Relaxed surfaces of Sc2BiSe (R-3m)

Miller indices refer to the conventional cell with roughly a = 4.0 Å, c = 20.3 Å. A slab's termination, or an adsorbate's site, needn't be the most stable one. Unless it was free, the lattice is the bulk crystal's, which may come from another functional.

A (10-14) slab (3 Bi, 6 Sc and 3 Se atoms), relaxed in RPBE:
12
Lattice="4.0753 0 0 0 8.2843 0 0 0 20.9094" pbc="T T F"
Bi 2.038 2.207 7.186
Sc 0 4.394 7.648
Se 2.038 6.393 7.555
Sc 0 0.076 7.824
Sc 2.038 2.022 10.439
Se 0 0.133 10.455
Bi 0 4.275 10.455
Sc 2.038 6.527 10.471
Sc 0 0.189 13.085
Sc 0 4.156 13.262
Se 2.038 2.156 13.355
Bi 2.038 6.343 13.724

A (10-14) slab with N added as an adsorbate (6 Bi, 1 N, 12 Sc and 6 Se atoms), relaxed in RPBE with the first 14 atoms held:
25
Lattice="8.1505 0 0 0 8.2843 0 0 0 20.9094" pbc="T T F"
Bi 2.038 2.207 5.936
Bi 6.113 2.207 5.936
Se 2.038 6.393 6.305
Se 6.113 6.393 6.305
Sc 0 4.394 6.398
Sc 4.075 4.394 6.398
Sc 0 0.076 6.574
Sc 4.075 0.076 6.574
Se 0 0.133 9.205
Se 4.075 0.133 9.205
Bi 0 4.275 9.205
Bi 4.075 4.275 9.205
Sc 2.038 6.527 9.221
Sc 6.113 6.527 9.221
Sc 2.038 2.049 9.135
Sc 6.113 2.025 9.163
Sc 4.376 0.191 11.803
Sc 7.851 0.191 11.803
Se 2.037 1.839 11.912
Se 6.113 2.243 12.107
Sc 0.329 4.178 12.149
Sc 3.746 4.178 12.149
Bi 6.113 6.184 12.486
Bi 2.038 6.914 12.698
N 2.037 4.676 12.978

A (10-14) slab with N added as an adsorbate (6 Bi, 1 N, 12 Sc and 6 Se atoms), relaxed in RPBE with the first 14 atoms held:
25
Lattice="8.1505 0 0 0 8.2843 0 0 0 20.9094" pbc="T T F"
Bi 2.038 2.207 5.936
Bi 6.113 2.207 5.936
Se 2.038 6.393 6.305
Se 6.113 6.393 6.305
Sc 0 4.394 6.398
Sc 4.075 4.394 6.398
Sc 0 0.076 6.574
Sc 4.075 0.076 6.574
Se 0 0.133 9.205
Se 4.075 0.133 9.205
Bi 0 4.275 9.205
Bi 4.075 4.275 9.205
Sc 2.038 6.527 9.221
Sc 6.113 6.527 9.221
Sc 2.06 2.035 9.183
Sc 6.091 2.035 9.183
Sc 4.075 0.425 11.792
Sc 0 8.12 11.941
Sc 4.075 3.788 11.97
Se 1.933 2.117 12.12
Se 6.217 2.117 12.12
Sc 0 4.53 12.108
Bi 2.467 6.313 12.54
Bi 5.684 6.313 12.54
N 0 6.364 12.861

A (10-14) slab with N added as an adsorbate (6 Bi, 1 N, 12 Sc and 6 Se atoms), relaxed in RPBE with the first 14 atoms held:
25
Lattice="8.1505 0 0 0 8.2843 0 0 0 20.9094" pbc="T T F"
Bi 2.038 2.207 5.936
Bi 6.113 2.207 5.936
Se 2.038 6.393 6.305
Se 6.113 6.393 6.305
Sc 0 4.394 6.398
Sc 4.075 4.394 6.398
Sc 0 0.076 6.574
Sc 4.075 0.076 6.574
Se 0 0.133 9.205
Se 4.075 0.133 9.205
Bi 0 4.275 9.205
Bi 4.075 4.275 9.205
Sc 2.038 6.527 9.221
Sc 6.113 6.527 9.221
Sc 2.036 2.017 9.165
Sc 6.102 2.05 9.158
N 6.445 6.605 11.346
Sc 3.965 0.078 11.839
Sc 7.724 8.133 11.836
Sc 7.327 4.818 11.886
Se 1.995 1.936 12.014
Sc 3.749 3.925 12.035
Se 5.958 2.122 12.06
Bi 1.823 6.221 12.454
Bi 5.509 6.389 13.557

A (10-14) slab (6 Bi, 12 Sc and 6 Se atoms), relaxed in RPBE with the first 14 atoms held:
24
Lattice="8.1505 0 0 0 8.2843 0 0 0 20.9094" pbc="T T F"
Bi 2.038 2.207 5.936
Bi 6.113 2.207 5.936
Se 2.038 6.393 6.305
Se 6.113 6.393 6.305
Sc 0 4.394 6.398
Sc 4.075 4.394 6.398
Sc 0 0.076 6.574
Sc 4.075 0.076 6.574
Se 0 0.133 9.205
Se 4.075 0.133 9.205
Bi 0 4.275 9.205
Bi 4.075 4.275 9.205
Sc 2.038 6.527 9.221
Sc 6.113 6.527 9.221
Sc 2.038 2.022 9.187
Sc 6.113 2.021 9.19
Sc 0.003 0.179 11.839
Sc 4.072 0.178 11.839
Sc 4.077 4.147 12.013
Sc 8.148 4.147 12.013
Se 2.037 2.15 12.101
Se 6.113 2.145 12.101
Bi 2.038 6.33 12.481
Bi 6.113 6.336 12.473

A (10-14) slab with H added as an adsorbate (6 Bi, 1 H, 12 Sc and 6 Se atoms), relaxed in RPBE with the first 14 atoms held:
25
Lattice="8.1505 0 0 0 8.2843 0 0 0 20.9094" pbc="T T F"
Bi 2.038 2.207 5.936
Bi 6.113 2.207 5.936
Se 2.038 6.393 6.305
Se 6.113 6.393 6.305
Sc 0 4.394 6.398
Sc 4.075 4.394 6.398
Sc 0 0.076 6.574
Sc 4.075 0.076 6.574
Se 0 0.133 9.205
Se 4.075 0.133 9.205
Bi 0 4.275 9.205
Bi 4.075 4.275 9.205
Sc 2.038 6.527 9.221
Sc 6.113 6.527 9.221
Sc 2.025 2.047 9.116
Sc 6.125 2.047 9.116
Sc 4.075 0.039 11.832
Se 2.281 2.158 11.877
Se 5.87 2.158 11.877
Sc 0 0.5 12.007
Sc 4.075 4.34 12.005
Sc 0 3.767 12.129
Bi 1.889 6.34 12.453
Bi 6.262 6.34 12.453
H 0 2.089 13.273

A (10-14) slab with H added as an adsorbate (6 Bi, 1 H, 12 Sc and 6 Se atoms), relaxed in RPBE with the first 14 atoms held:
25
Lattice="8.1505 0 0 0 8.2843 0 0 0 20.9094" pbc="T T F"
Bi 2.038 2.207 5.936
Bi 6.113 2.207 5.936
Se 2.038 6.393 6.305
Se 6.113 6.393 6.305
Sc 0 4.394 6.398
Sc 4.075 4.394 6.398
Sc 0 0.076 6.574
Sc 4.075 0.076 6.574
Se 0 0.133 9.205
Se 4.075 0.133 9.205
Bi 0 4.275 9.205
Bi 4.075 4.275 9.205
Sc 2.038 6.527 9.221
Sc 6.113 6.527 9.221
Sc 2.02 2.058 9.167
Sc 6.131 2.058 9.167
Sc 4.075 0.205 11.838
Sc 0 0.2 11.851
Se 2.072 2.149 12.031
Se 6.078 2.149 12.031
Sc 4.075 4.181 12.018
Sc 0 4.145 12.238
Bi 2.053 6.381 12.443
Bi 6.098 6.381 12.443
H 0 3.844 14.051

A (10-14) slab with OH added as an adsorbate (6 Bi, 1 H, 1 O, 12 Sc and 6 Se atoms), relaxed in RPBE with the first 14 atoms held:
26
Lattice="8.1505 0 0 0 8.2843 0 0 0 20.9094" pbc="T T F"
Bi 2.038 2.207 5.936
Bi 6.113 2.207 5.936
Se 2.038 6.393 6.305
Se 6.113 6.393 6.305
Sc 0 4.394 6.398
Sc 4.075 4.394 6.398
Sc 0 0.076 6.574
Sc 4.075 0.076 6.574
Se 0 0.133 9.205
Se 4.075 0.133 9.205
Bi 0 4.275 9.205
Bi 4.075 4.275 9.205
Sc 2.038 6.527 9.221
Sc 6.113 6.527 9.221
Sc 2.061 2.057 9.142
Sc 6.089 2.057 9.142
Sc -0.001 0.183 11.833
Sc 4.074 0.188 11.834
Se 1.999 2.132 12.007
Se 6.151 2.132 12.007
Sc -0.001 4.171 12.004
Bi 2.022 6.37 12.419
Bi 6.127 6.37 12.421
Sc 4.075 4.092 12.452
O 4.072 3.874 14.312
H 4.053 4.19 15.222

A (10-14) slab with OH added as an adsorbate (6 Bi, 1 H, 1 O, 12 Sc and 6 Se atoms), relaxed in RPBE with the first 14 atoms held:
26
Lattice="8.1505 0 0 0 8.2843 0 0 0 20.9094" pbc="T T F"
Bi 2.038 2.207 5.936
Bi 6.113 2.207 5.936
Se 2.038 6.393 6.305
Se 6.113 6.393 6.305
Sc 0 4.394 6.398
Sc 4.075 4.394 6.398
Sc 0 0.076 6.574
Sc 4.075 0.076 6.574
Se 0 0.133 9.205
Se 4.075 0.133 9.205
Bi 0 4.275 9.205
Bi 4.075 4.275 9.205
Sc 2.038 6.527 9.221
Sc 6.113 6.527 9.221
Sc 2.017 2.048 9.084
Sc 6.132 2.049 9.095
Sc 4.068 0.033 11.823
Se 2.289 2.167 11.817
Se 5.835 2.168 11.839
Sc 4.076 4.366 12.001
Sc 0.025 0.529 12.116
Sc 0.016 3.782 12.195
Bi 1.888 6.346 12.466
Bi 6.265 6.353 12.473
O 0.051 2.109 13.615
H 7.408 2.086 14.18
